Relaxed structures from a DFT study of these cases:
- the reaction O-H* + Hf(MeCp)2Me(OMe) → O-Hf(MeCp)2Me* + MeOH (Hf(MeCp)2Me(OMe) = methoxo(methyl)bis(methylcyclopentadienyl)hafnium) at a full inhibitor layer of bis(dimethylamino)dimethylsilane (bound by SiMe2(NMe2)2 + H* → SiC4H12N* + C2H7N; 2.1 per nm²), less one molecule per cell, on amorphous SiO2 with 4.1 OH per nm²
- the reaction O-H* + Hf(MeCp)2Me(OMe) → O-Hf(MeCp)2(OMe)* + CH4 (Hf(MeCp)2Me(OMe) = methoxo(methyl)bis(methylcyclopentadienyl)hafnium) at a full inhibitor layer of bis(dimethylamino)dimethylsilane (bound by SiMe2(NMe2)2 + H* → SiC4H12N* + C2H7N; 2.1 per nm²), less one molecule per cell, on amorphous SiO2 with 4.1 OH per nm²
- methoxo(methyl)bis(methylcyclopentadienyl)hafnium adsorbed on a full inhibitor layer of bis(dimethylamino)dimethylsilane (bound by SiMe2(NMe2)2 + H* → SiC4H12N* + C2H7N; 2.1 per nm²), less one molecule per cell, on amorphous SiO2 with 4.1 OH per nm²
- the reaction O-[C4H12NSi]* + Hf(MeCp)2Me(OMe) → O-Hf(MeCp)2(OMe)* + [C4H12NSi]Me (Hf(MeCp)2Me(OMe) = methoxo(methyl)bis(methylcyclopentadienyl)hafnium) at a full inhibitor layer of bis(dimethylamino)dimethylsilane (bound by SiMe2(NMe2)2 + H* → SiC4H12N* + C2H7N; 2.1 per nm²), less one molecule per cell, on amorphous SiO2 with 4.1 OH per nm²
- the reaction O-H* + Hf(MeCp)2Me(OMe) → O-Hf(MeCp)2Me* + MeOH (Hf(MeCp)2Me(OMe) = methoxo(methyl)bis(methylcyclopentadienyl)hafnium) at a full inhibitor layer of bis(dimethylamino)dimethylsilane (bound by SiMe2(NMe2)2 + H* → SiC4H12N* + C2H7N; 2.1 per nm²) on amorphous SiO2 with 4.1 OH per nm²
- the reaction O-[C4H12NSi]* + Hf(MeCp)2Me(OMe) → O-Hf(MeCp)2(OMe)* + [C4H12NSi]Me (Hf(MeCp)2Me(OMe) = methoxo(methyl)bis(methylcyclopentadienyl)hafnium) at a full inhibitor layer of bis(dimethylamino)dimethylsilane (bound by SiMe2(NMe2)2 + H* → SiC4H12N* + C2H7N; 2.1 per nm²) on amorphous SiO2 with 4.1 OH per nm²
- the reaction O-H* + Hf(MeCp)2Me(OMe) → O-Hf(MeCp)2(OMe)* + CH4 (Hf(MeCp)2Me(OMe) = methoxo(methyl)bis(methylcyclopentadienyl)hafnium) at a full inhibitor layer of bis(dimethylamino)dimethylsilane (bound by SiMe2(NMe2)2 + H* → SiC4H12N* + C2H7N; 2.1 per nm²) on amorphous SiO2 with 4.1 OH per nm²
- methoxo(methyl)bis(methylcyclopentadienyl)hafnium adsorbed on a full inhibitor layer of bis(dimethylamino)dimethylsilane (bound by SiMe2(NMe2)2 + H* → SiC4H12N* + C2H7N; 2.1 per nm²) on amorphous SiO2 with 4.1 OH per nm²

They can include metastable forms and reference structures, such as a clean host or a free molecule. Learned potentials proposed many of the starting structures, and made any amorphous part.

A slab (C25H61HfN3O61Si32), relaxed in r2SCAN+rVV10 with the first 34 atoms held:
183
Lattice="12.0481 0 0 -0.1842 12.0409 0 0 0 32.5" pbc="T T F"
H 6.495 8.504 6
H 1.397 2.37 6.221
H 5.891 4.253 6.189
H 11.44 11.547 6.236
O 0.269 11.591 6.618
O 0.771 2.226 6.933
O 8.161 3.645 7.092
H 10.633 4.226 7.212
Si 6.606 3.958 7.436
Si 6.571 8.685 7.449
Si 0.771 0.764 7.654
O 7.192 10.182 7.744
H 2.94 4.14 7.884
Si 9.444 3.98 8.027
O 5.941 2.668 8.148
O 7.549 7.546 8.092
O 5.076 8.57 8.086
O 2.237 0.405 8.21
O 6.488 5.182 8.481
O 9.145 0.083 8.704
O 11.695 0.874 8.784
O 9.067 5.368 8.81
O 3.884 10.753 8.875
O 9.703 2.679 8.951
Si 7.654 6.183 8.968
Si 7.948 10.878 9.001
Si 3.326 0.06 9.347
Si 10.2 1.178 9.301
Si 4.285 9.267 9.312
O 8.806 9.659 9.647
O 2.968 8.441 9.835
O 6.863 11.426 10.101
O 5.329 9.28 10.562
O 2.308 11.819 10.685
Si 3 4.302 9.335
O 2.952 5.895 9.499
O 4.468 1.173 9.663
Si 5.368 2.525 9.686
O 4.379 3.763 9.98
O 1.793 3.593 10.157
O 7.308 6.464 10.511
Si 2.814 7.035 10.605
O 10.318 1.096 10.9
O 6.487 2.64 10.886
Si 9.186 9.481 11.218
O 1.385 6.81 11.359
O 11.716 3.264 11.548
O 10.667 10.026 11.46
O 4.114 7.041 11.59
Si 1.282 3.315 11.67
O 9.009 7.969 11.748
Si 7.093 11.501 11.701
O 9.018 3.175 11.79
Si 10.429 2.359 11.922
Si 4.972 8.397 11.912
Si 7.68 7.058 11.955
Si 2.001 0.318 12.118
O 7.93 0.868 12.069
Si 7.588 2.444 12.087
O 8.165 10.366 12.11
O 1.987 1.949 12.222
O 0.29 11.902 12.27
O 6.412 7.936 12.502
O 1.661 4.569 12.663
Si 11.479 10.628 12.715
O 5.826 11.313 12.685
Si 1.124 6.101 12.81
O 3.986 9.265 12.852
H 5.452 5.31 13.033
O 7.993 5.866 12.986
O 0.448 9.421 13.086
O 2.715 11.619 13.244
O 10.725 1.794 13.39
O 11.678 6.064 13.47
O 7.192 2.755 13.64
H 3.877 5.239 13.806
O 1.888 7.148 13.813
C 4.936 5.027 13.949
Si 3.349 10.294 13.934
O 10.476 11.183 13.88
H 5.055 3.949 14.068
Si 1.134 8.54 14.256
H 7.913 10.256 14.282
Si 5.94 11.298 14.334
Si 10.343 0.657 14.464
Si 8.488 5.685 14.521
O 9.316 4.289 14.65
H 5.741 8.282 14.711
O 8.779 0.838 14.784
O 9.556 6.893 14.824
O 7.118 10.306 14.824
O 6.224 0.751 14.895
Si 11.155 6.664 14.916
O 2.288 9.482 14.864
O 4.534 10.759 14.911
Si 7.47 1.795 14.975
O -0.123 8.086 15.173
H 1.546 1.717 15.291
Si 5.582 5.921 15.437
H 3.145 0.984 15.451
H 9.678 4.082 15.517
O 7.236 5.758 15.524
C 5.269 7.738 15.522
H 4.199 7.957 15.53
O 11.217 0.938 15.775
H 3.668 3.728 15.86
C 2.209 1.189 15.979
H 2.758 5.226 16.118
O 11.492 5.761 16.218
H 11.107 9.842 16.345
O 7.492 2.46 16.425
H 5.697 8.144 16.442
N 1.407 11.988 16.426
C 3.527 4.561 16.548
H 4.96 1.09 16.698
H 2.447 1.862 16.819
N 4.795 5.226 16.828
H 3.199 11 16.922
Si 12.002 0.102 16.954
H 2.021 7.261 16.984
H 9.62 7.695 17.123
H 5.288 10.379 17.243
C 10.973 10.514 17.191
H 9.9 10.705 17.298
H 6.976 10.829 17.389
C 2.253 11.283 17.384
H 3.108 4.162 17.473
H 7.787 4.971 17.508
H 0.804 8.436 17.48
H 0.959 3.945 17.736
C 1.235 7.465 17.716
H 1.764 10.364 17.713
C 5.168 1.102 17.753
Si -0.083 6.147 17.776
H 4.005 6.94 17.85
C 6.031 10.774 17.936
C 4.687 6.092 17.995
H 11.302 9.996 18.094
H 10.045 3.687 18.166
C 9.549 7.527 18.197
H 5.665 6.496 18.264
H 2.487 11.894 18.271
Hf 7.342 2.117 18.44
H 4.446 3.114 18.378
H 8.562 7.088 18.4
C 5.783 0.058 18.474
C 11.943 1.108 18.507
H 0.619 1.921 18.486
C 7.992 4.494 18.453
C 0.625 4.605 18.538
H 10.944 1.524 18.627
C 4.893 2.171 18.642
O 8.67 0.702 18.72
N 10.595 6.649 18.677
H 1.71 7.536 18.699
H 9.583 8.507 18.692
H 6.153 10.05 18.744
C 9.175 3.79 18.796
H 4.309 5.521 18.853
H 11.951 4.053 19.136
H 1.491 4.822 19.168
H 0.122 0.492 19.381
H 8.209 10.818 19.423
C 7.084 4.356 19.519
H 9.854 11.457 19.549
H 6.083 4.744 19.562
C 8.796 11.722 19.624
C 5.897 0.496 19.82
C 5.329 1.781 19.928
C 9.022 3.268 20.108
C 10.528 6.477 20.113
H 9.564 6.041 20.407
H 10.462 1.708 20.527
C 7.718 3.587 20.528
H 11.317 5.813 20.469
H 10.636 7.438 20.639
H 6.15 11.967 20.627
H 8.602 12.028 20.659
H 5.249 2.368 20.828
C 10.03 2.596 20.978
H 10.858 3.278 21.196
H 7.302 3.322 21.488
H 9.579 2.313 21.93

A slab (C12H45N3O60Si32), relaxed in r2SCAN+rVV10 with the first 34 atoms held:
152
Lattice="12.0481 0 0 -0.1842 12.0409 0 0 0 27.5" pbc="T T F"
H 6.495 8.504 6
H 1.397 2.37 6.221
H 5.891 4.253 6.189
H 11.44 11.547 6.235
O 0.269 11.591 6.618
O 0.771 2.226 6.933
O 8.161 3.645 7.092
H 10.633 4.226 7.212
Si 6.606 3.958 7.436
Si 6.571 8.685 7.449
Si 0.771 0.764 7.654
O 7.192 10.182 7.743
H 2.94 4.14 7.884
Si 9.444 3.98 8.027
O 5.941 2.668 8.148
O 7.549 7.546 8.092
O 5.076 8.57 8.086
O 2.237 0.405 8.21
O 6.488 5.182 8.481
O 9.145 0.083 8.704
O 11.695 0.874 8.784
O 9.067 5.368 8.81
O 3.884 10.753 8.875
O 9.703 2.679 8.951
Si 7.654 6.183 8.968
Si 7.948 10.878 9
Si 3.326 0.06 9.347
Si 10.2 1.178 9.301
Si 4.285 9.267 9.312
O 8.806 9.659 9.647
O 2.968 8.441 9.835
O 6.863 11.426 10.101
O 5.329 9.28 10.562
O 2.308 11.819 10.685
Si 3.018 4.303 9.336
O 3.022 5.897 9.48
O 4.476 1.162 9.664
Si 5.368 2.514 9.667
O 4.386 3.744 9.991
O 1.807 3.616 10.17
O 7.318 6.458 10.523
Si 2.851 7.028 10.591
O 6.554 2.633 10.79
O 10.337 1.073 10.901
Si 9.196 9.473 11.214
O 1.412 6.803 11.303
O 10.681 10.012 11.45
O 11.736 3.24 11.554
O 4.133 7.042 11.6
Si 1.304 3.323 11.685
O 9.013 7.964 11.743
Si 7.099 11.483 11.706
Si 10.49 2.3 11.942
O 9.071 3.147 11.869
Si 4.967 8.413 11.922
O 7.972 0.852 12.015
Si 7.601 2.412 12.009
Si 7.66 7.092 11.965
Si 2.006 0.304 12.132
O 8.166 10.348 12.107
O 1.986 1.939 12.222
O 0.304 11.86 12.308
O 6.415 7.996 12.503
O 1.65 4.589 12.668
Si 11.448 10.607 12.741
O 5.86 11.351 12.735
Si 1.126 6.138 12.762
O 3.977 9.285 12.848
O 7.926 5.965 13.071
O 0.346 9.389 13.214
O 11.64 6.202 13.302
O 2.722 11.624 13.271
O 10.783 1.772 13.428
O 7.075 2.74 13.504
H 9.322 3.893 13.591
O 1.891 7.166 13.778
O 10.375 11.186 13.827
Si 3.354 10.289 13.957
Si 1.124 8.514 14.333
H 7.916 10.247 14.353
Si 5.942 11.304 14.393
Si 10.304 0.638 14.479
O 9.303 4.246 14.491
Si 8.532 5.673 14.547
H 4.741 6.782 14.495
O 8.74 0.933 14.74
Si 7.399 1.851 14.864
Si 11.247 6.564 14.871
O 9.643 6.804 14.942
O 2.285 9.488 14.883
O 7.114 10.304 14.884
O 4.543 10.729 14.941
O 6.218 0.755 14.982
H 5.756 8.113 15.095
O -0.039 7.956 15.316
C 5.122 7.275 15.393
O 7.391 5.581 15.668
O 11.136 0.738 15.843
O 11.771 5.397 15.815
H 4.265 7.689 15.932
H 4.753 4.08 15.999
H 7.581 3.684 16.112
H 1.781 0.743 16.168
O 7.378 2.743 16.193
H 1.925 3.495 16.216
H 10.167 9.646 16.323
Si 6.038 6.101 16.496
H 0.431 2.647 16.596
H 2.679 11.454 16.603
H 8.895 10.76 16.848
C 4.994 4.629 16.914
H 8.041 7.98 16.865
C 1.806 12.027 16.924
C 1.152 3.372 16.98
H 2.276 6.438 17.072
C 9.895 10.384 17.081
N 0.666 11.137 17.086
H 10.075 3.491 17.187
Si 11.118 11.78 17.163
Si 0.322 4.991 17.306
H 4.05 4.941 17.364
H 1.845 9.468 17.54
H 5.488 3.93 17.59
H 9.059 4.826 17.764
C 7.473 8.013 17.797
H 6.901 8.954 17.804
H 2.265 0.502 17.857
H 1.621 2.954 17.871
C 1.536 6.285 17.863
N 6.622 6.844 17.927
C 0.985 10.012 17.946
C 9.879 4.145 18.039
H 0.143 9.32 17.992
H 9.823 9.868 18.041
H 1.06 7.247 18.051
N 11.073 4.885 18.416
H 8.194 8.054 18.622
C 10.969 0.782 18.666
H 9.922 1.093 18.692
H 11.583 1.684 18.698
H 2.072 5.985 18.767
H 9.527 3.52 18.868
H 1.243 10.315 18.974
C 5.884 6.826 19.172
H 5.288 5.917 19.253
H 10.056 6.53 19.279
H 5.209 7.69 19.274
C 10.837 5.792 19.517
H 11.166 0.207 19.575
H 11.746 6.332 19.78
H 6.575 6.849 20.023
H 10.505 5.243 20.406

A slab (C26H65HfN3O61Si32), relaxed in r2SCAN+rVV10 with the first 34 atoms held:
188
Lattice="12.0481 0 0 -0.1842 12.0409 0 0 0 32.5" pbc="T T F"
H 6.495 8.504 6
H 1.397 2.37 6.221
H 5.891 4.253 6.189
H 11.44 11.547 6.236
O 0.269 11.591 6.618
O 0.771 2.226 6.933
O 8.161 3.645 7.092
H 10.633 4.226 7.212
Si 6.606 3.958 7.436
Si 6.571 8.685 7.449
Si 0.771 0.764 7.654
O 7.192 10.182 7.744
H 2.94 4.14 7.884
Si 9.444 3.98 8.027
O 5.941 2.668 8.148
O 7.549 7.546 8.092
O 5.076 8.57 8.086
O 2.237 0.405 8.21
O 6.488 5.182 8.481
O 9.145 0.083 8.704
O 11.695 0.874 8.784
O 9.067 5.368 8.81
O 3.884 10.753 8.875
O 9.703 2.679 8.951
Si 7.654 6.183 8.968
Si 7.948 10.878 9.001
Si 3.326 0.06 9.347
Si 10.2 1.178 9.301
Si 4.285 9.267 9.312
O 8.806 9.659 9.647
O 2.968 8.441 9.835
O 6.863 11.426 10.101
O 5.329 9.28 10.562
O 2.308 11.819 10.685
Si 3.001 4.294 9.337
O 2.984 5.889 9.479
O 4.477 1.163 9.664
Si 5.373 2.517 9.683
O 4.375 3.743 9.99
O 1.784 3.6 10.164
O 7.311 6.467 10.512
Si 2.834 7.025 10.589
O 10.313 1.086 10.91
O 6.524 2.63 10.853
Si 9.2 9.481 11.212
O 1.392 6.79 11.311
O 10.672 10.049 11.456
O 11.721 3.221 11.604
O 4.133 7.018 11.581
Si 1.292 3.309 11.684
O 9.023 7.97 11.732
Si 7.093 11.481 11.701
O 9.04 3.135 11.934
Si 7.675 7.087 11.949
Si 4.971 8.391 11.899
Si 10.456 2.293 11.987
Si 2.001 0.303 12.129
O 7.922 0.85 12.091
Si 7.563 2.419 12.103
O 8.166 10.351 12.106
O 1.989 1.935 12.222
O 0.299 11.868 12.343
O 6.42 7.98 12.49
O 1.674 4.573 12.659
O 5.833 11.277 12.684
Si 1.131 6.113 12.775
O 3.94 9.279 12.758
Si 11.421 10.627 12.766
O 7.978 5.933 13.014
O 0.299 9.384 13.216
O 2.74 11.63 13.249
O 11.681 6.09 13.418
O 10.743 1.761 13.482
O 7.071 2.764 13.613
O 1.893 7.171 13.754
H 9.246 3.845 13.865
Si 3.362 10.271 13.889
O 10.34 11.198 13.854
H 7.888 10.177 14.228
H 4.535 7.223 14.305
Si 1.119 8.518 14.308
Si 5.942 11.273 14.331
Si 10.25 0.634 14.547
Si 8.486 5.776 14.549
O 9.189 4.319 14.703
H 4.751 4.654 14.826
O 2.307 9.468 14.812
O 7.168 10.347 14.848
O 6.16 0.72 14.895
O 8.71 0.992 14.852
Si 11.221 6.582 14.933
O 9.639 6.891 14.875
H 5.742 8.386 14.913
O 4.556 10.671 14.879
Si 7.317 1.859 15.003
C 5.016 7.628 15.197
O -0.011 7.954 15.321
H 1.693 3.545 15.367
H 1.636 0.706 15.631
O 7.302 5.986 15.581
H 4.243 8.114 15.794
O 11.082 0.669 15.925
C 4.826 4.733 15.918
O 11.554 5.518 16.084
H 2.52 6.556 16.115
H 2.759 11.643 16.067
Si 5.795 6.286 16.187
H 0.476 2.726 16.345
H 5.346 3.843 16.259
H 3.811 4.743 16.302
C 1.996 0.024 16.401
O 7.144 2.574 16.398
C 1.324 3.414 16.39
H 4.624 1.635 16.527
H 9.251 10.37 16.622
N 0.838 11.011 16.651
H 10.63 9.304 16.823
H 2.121 2.945 16.967
H 7.374 8.308 17.019
H 8.158 0.081 17.126
H 7.563 3.911 17.076
Si 0.753 5.039 17.05
C 2.045 6.38 17.079
Si 11.339 11.637 17.118
H 2.218 9.51 17.163
C 10.15 10.201 17.218
H 2.22 0.611 17.306
H 1.581 7.314 17.399
H 4.127 10.782 17.363
H 5.86 11.004 17.359
C 4.63 1.626 17.606
C 1.372 10.045 17.601
H 9.677 2.231 17.652
H 8.538 5.982 17.715
H 2.831 6.145 17.801
N 6.049 6.857 17.784
H 0.609 9.309 17.867
O 7.494 4.238 18.022
C 6.87 8.039 17.951
C 4.961 11.137 17.965
C 8.336 0.507 18.1
H 4.078 3.718 18.147
H 9.535 4.589 18.207
H 9.825 10.009 18.243
H 6.278 8.904 18.269
C 4.926 0.502 18.408
C 9.14 1.646 18.385
C 8.581 5.101 18.352
C 4.351 2.724 18.459
H 11.006 6.618 18.51
H 1.73 10.517 18.532
H 11.817 1.588 18.603
C 11.831 0.504 18.726
Hf 6.785 2.238 18.732
N 0.137 4.88 18.668
H 7.647 7.875 18.713
H 5.037 10.482 18.834
H 4.84 5.531 18.853
C 5.342 6.49 18.979
H 0.779 0.235 19.094
H 1.421 3.294 19.207
C 11.623 6.095 19.244
C 7.815 0.038 19.324
H 4.586 7.24 19.269
H 8.474 5.4 19.392
H 11.108 0.249 19.499
H 6.988 11.225 19.454
C 1.038 4.231 19.614
H 0.352 6.792 19.598
C 4.841 0.923 19.763
C 9.121 1.871 19.776
C 4.465 2.279 19.793
H 6.036 6.383 19.823
H 10.334 3.635 19.938
H 1.9 4.865 19.883
H 10.989 5.851 20.105
C 8.26 0.9 20.345
H 0.507 3.999 20.542
H 6.034 4.32 20.547
H 5.021 0.293 20.623
C 9.978 2.809 20.551
C 6.798 3.543 20.61
H 4.314 2.876 20.677
H 7.752 4.05 20.759
H 10.862 2.266 20.9
H 8.011 0.829 21.394
H 9.468 3.198 21.432
H 6.6 2.973 21.525

A slab (C25H61HfN3O60Si32), relaxed in r2SCAN+rVV10 with the first 34 atoms held:
182
Lattice="12.0481 0 0 -0.1842 12.0409 0 0 0 32.5" pbc="T T F"
H 6.495 8.504 6
H 1.397 2.37 6.221
H 5.891 4.253 6.189
H 11.44 11.547 6.236
O 0.269 11.591 6.618
O 0.771 2.226 6.933
O 8.161 3.645 7.092
H 10.633 4.226 7.212
Si 6.606 3.958 7.436
Si 6.571 8.685 7.449
Si 0.771 0.764 7.654
O 7.192 10.182 7.744
H 2.94 4.14 7.884
Si 9.444 3.98 8.027
O 5.941 2.668 8.148
O 7.549 7.546 8.092
O 5.076 8.57 8.086
O 2.237 0.405 8.21
O 6.488 5.182 8.481
O 9.145 0.083 8.704
O 11.695 0.874 8.784
O 9.067 5.368 8.81
O 3.884 10.753 8.875
O 9.703 2.679 8.951
Si 7.654 6.183 8.968
Si 7.948 10.878 9.001
Si 3.326 0.06 9.347
Si 10.2 1.178 9.301
Si 4.285 9.267 9.312
O 8.806 9.659 9.647
O 2.968 8.441 9.835
O 6.863 11.426 10.101
O 5.329 9.28 10.562
O 2.308 11.819 10.685
Si 3.006 4.301 9.334
O 2.987 5.895 9.478
O 4.475 1.166 9.664
Si 5.37 2.52 9.68
O 4.379 3.749 9.987
O 1.792 3.609 10.163
O 7.324 6.463 10.519
Si 2.831 7.027 10.591
O 6.524 2.639 10.846
O 10.299 1.079 10.909
Si 9.192 9.484 11.217
O 1.388 6.789 11.308
O 10.658 10.064 11.47
O 11.726 3.22 11.565
O 4.13 7.022 11.582
Si 1.295 3.314 11.679
Si 7.084 11.488 11.698
O 9.014 7.976 11.751
O 9.041 3.146 11.9
Si 4.971 8.391 11.905
Si 10.457 2.305 11.96
Si 7.672 7.078 11.965
Si 2.002 0.313 12.123
O 7.898 0.861 12.106
Si 7.565 2.438 12.09
O 8.162 10.363 12.109
O 2.007 1.947 12.22
O 0.284 11.921 12.31
O 6.415 7.973 12.501
O 1.648 4.578 12.664
O 5.809 11.26 12.655
Si 1.109 6.118 12.772
O 3.958 9.257 12.809
Si 11.432 10.668 12.754
O 7.958 5.93 13.043
O 0.365 9.449 13.159
O 2.726 11.602 13.228
O 11.649 6.112 13.398
O 10.747 1.804 13.461
O 7.089 2.81 13.601
H 9.335 3.868 13.837
O 1.867 7.175 13.758
Si 3.353 10.269 13.911
O 10.381 11.243 13.873
H 7.863 10.166 14.166
Si 1.114 8.545 14.272
Si 5.934 11.277 14.3
Si 10.282 0.689 14.546
H 4.609 7.251 14.527
Si 8.472 5.734 14.577
O 9.216 4.294 14.693
O 6.181 0.742 14.808
O 2.298 9.467 14.839
O 7.171 10.365 14.809
O 8.735 1.038 14.854
Si 11.198 6.633 14.907
O 9.604 6.876 14.894
O 4.545 10.717 14.892
Si 7.33 1.878 14.961
H 5.834 8.419 15.085
H 1.394 1.29 15.236
O -0.085 8.046 15.234
H 2.962 0.512 15.44
C 5.109 7.672 15.402
H 4.193 4.847 15.57
O 7.294 5.876 15.628
O 11.114 0.796 15.914
C 2.04 0.781 15.954
H 4.348 8.18 15.999
O 11.635 5.629 16.08
H 2.569 6.738 16.215
O 7.103 2.546 16.389
H 2.003 3.731 16.438
Si 5.926 6.355 16.402
H 10.096 10.066 16.376
H 4.719 0.811 16.522
C 4.774 4.901 16.496
N 1.196 11.634 16.48
H 5.347 3.98 16.584
H 2.304 1.493 16.744
H 2.947 10.538 16.89
H 8.891 0.123 17.131
H 0.474 3.147 17.078
C 1.998 6.833 17.138
Si 11.642 11.888 17.078
H 1.584 7.842 17.183
C 10.745 10.263 17.233
H 6.603 10.692 17.196
H 9.751 2.672 17.337
C 1.306 3.826 17.274
H 4.067 4.961 17.324
Si 0.663 5.551 17.329
H 8.426 7.238 17.35
H 11.458 9.44 17.269
C 2.061 10.912 17.405
C 4.842 0.885 17.587
H 5.029 10.02 17.57
H 1.533 10.05 17.823
N 6.439 6.935 17.936
C 8.912 0.72 18.028
H 2.699 6.74 17.971
H 10.682 7.381 17.993
C 5.836 10.637 17.972
C 9.356 2.067 18.14
H 3.914 2.842 18.054
H 10.136 10.225 18.139
H 1.82 3.49 18.174
C 7.785 7.369 18.221
H 2.405 11.538 18.241
Hf 6.907 2.008 18.349
C 4.413 1.952 18.399
C 5.32 11.973 18.399
H 7.827 8.431 18.507
C 11.976 0.678 18.747
H 0.064 1.757 18.676
N 11.878 5.86 18.813
H 6.262 10.103 18.821
H 4.582 6.626 18.857
C 11.19 7.133 18.926
H 7.372 4.696 18.982
H 5.643 4.385 19.13
H 8.214 6.79 19.051
C 5.544 7.102 19.055
H 0.82 0.272 19.234
H 11.872 7.964 19.176
C 8.464 0.307 19.298
C 6.632 3.98 19.35
H 9.827 4.523 19.336
H 5.348 8.158 19.285
H 11.126 0.492 19.401
C 9.173 2.485 19.473
H 7.886 11.375 19.541
C 5.463 0.432 19.73
C 4.804 1.676 19.73
H 10.431 7.085 19.715
H 0.97 4.544 19.996
H 5.957 6.63 19.956
C 9.644 3.754 20.086
C 0.514 5.533 20.051
C 8.583 1.402 20.178
H 1.3 6.263 20.31
H 6.727 3.937 20.44
H 4.647 2.315 20.585
H 10.595 3.567 20.592
H 5.701 11.979 20.593
H 8.943 4.133 20.83
H 11.847 5.523 20.881
H 8.296 1.419 21.22

A slab (C12H45N3O60Si32), relaxed in r2SCAN+rVV10 with the first 34 atoms held:
152
Lattice="12.0481 0 0 -0.1842 12.0409 0 0 0 27.5" pbc="T T F"
H 6.495 8.504 6
H 1.397 2.37 6.221
H 5.891 4.253 6.189
H 11.44 11.547 6.235
O 0.269 11.591 6.618
O 0.771 2.226 6.933
O 8.161 3.645 7.092
H 10.633 4.226 7.212
Si 6.606 3.958 7.436
Si 6.571 8.685 7.449
Si 0.771 0.764 7.654
O 7.192 10.182 7.743
H 2.94 4.14 7.884
Si 9.444 3.98 8.027
O 5.941 2.668 8.148
O 7.549 7.546 8.092
O 5.076 8.57 8.086
O 2.237 0.405 8.21
O 6.488 5.182 8.481
O 9.145 0.083 8.704
O 11.695 0.874 8.784
O 9.067 5.368 8.81
O 3.884 10.753 8.875
O 9.703 2.679 8.951
Si 7.654 6.183 8.968
Si 7.948 10.878 9
Si 3.326 0.06 9.347
Si 10.2 1.178 9.301
Si 4.285 9.267 9.312
O 8.806 9.659 9.647
O 2.968 8.441 9.835
O 6.863 11.426 10.101
O 5.329 9.28 10.562
O 2.308 11.819 10.685
Si 3.014 4.299 9.332
O 3.034 5.896 9.459
O 4.473 1.161 9.658
Si 5.364 2.513 9.665
O 4.377 3.739 9.991
O 1.796 3.622 10.163
O 7.313 6.46 10.519
Si 2.86 7.022 10.571
O 6.536 2.626 10.79
O 10.344 1.088 10.903
Si 9.181 9.474 11.217
O 1.414 6.798 11.267
O 10.666 10.014 11.455
O 11.726 3.261 11.564
O 4.135 7.037 11.586
Si 1.291 3.322 11.677
Si 7.089 11.499 11.706
O 9.047 3.163 11.77
O 9.005 7.966 11.751
Si 10.453 2.343 11.936
Si 4.978 8.401 11.922
O 7.955 0.865 12.041
Si 7.607 2.44 11.996
Si 7.675 7.059 11.968
Si 1.998 0.303 12.128
O 8.144 10.347 12.106
O 1.977 1.938 12.214
O 0.299 11.856 12.313
O 6.41 7.94 12.523
O 1.656 4.591 12.656
Si 1.138 6.138 12.724
Si 11.417 10.624 12.745
O 5.837 11.355 12.719
O 4 9.258 12.88
O 7.991 5.898 13.028
O 11.649 6.218 13.254
O 0.296 9.399 13.252
O 2.718 11.611 13.259
O 10.751 1.797 13.422
O 7.079 2.792 13.487
H 4.925 5.511 13.571
O 1.9 7.177 13.736
O 10.335 11.217 13.812
Si 3.362 10.29 13.959
Si 1.128 8.507 14.314
H 7.887 10.272 14.284
H 4.908 3.975 14.432
Si 5.928 11.347 14.377
Si 10.272 0.668 14.474
C 4.703 5.043 14.534
Si 8.55 5.612 14.522
O 9.299 4.165 14.563
H 3.632 5.171 14.714
O 8.719 0.987 14.777
Si 7.376 1.906 14.846
Si 11.262 6.549 14.822
O 6.188 0.808 14.936
O 9.662 6.748 14.92
O 2.271 9.496 14.88
O 7.13 10.386 14.869
O 4.536 10.761 14.942
H 10.165 4.124 14.987
H 5.84 8.153 15.073
O -0.006 7.906 15.317
O 7.335 5.594 15.57
O 11.762 5.298 15.708
O 11.12 0.742 15.831
Si 5.697 5.832 15.885
C 5.456 7.664 15.97
H 7.488 3.725 16.14
H 4.395 7.908 16.065
O 7.277 2.783 16.186
H 10.492 9.709 16.222
H 1.537 3.145 16.551
H 4.155 3.528 16.619
H 8.992 10.521 16.659
H 5.976 8.121 16.815
H 1.152 10.999 16.814
H 2.48 6.041 16.996
C 10.022 10.341 16.977
H -0.023 2.631 17.18
C 0.802 3.326 17.34
Si 0.241 5.084 17.292
Si 10.976 11.914 17.259
N 5.331 5.092 17.381
H 1.36 7.31 17.494
C 4.596 3.858 17.559
H 9.004 4.993 17.644
C 1.629 6.265 17.646
C 0.718 11.592 17.623
H 1.482 0.474 17.694
H 8.514 0.559 17.693
H 10.03 3.551 17.801
H 5.244 3.05 17.921
H 9.979 9.768 17.908
H 1.266 3.092 18.3
H 3.782 3.996 18.284
C 9.791 4.518 18.251
H 9.927 7.206 18.272
N 10.972 5.357 18.357
H 6.523 6.462 18.442
N 10.438 0.781 18.52
C 8.992 0.868 18.624
C 5.94 5.555 18.611
H 0.852 11.031 18.55
H 1.975 6.148 18.677
H 8.67 1.896 18.821
C 10.655 6.666 18.897
H 6.616 4.798 19.032
H 11.552 7.279 18.981
H 9.363 4.326 19.243
H 8.605 0.234 19.434
H 5.18 5.78 19.371
H 0.147 1.134 19.61
C 11.119 1.27 19.699
H 10.929 2.34 19.854
H 10.22 6.567 19.899
H 10.785 0.741 20.603
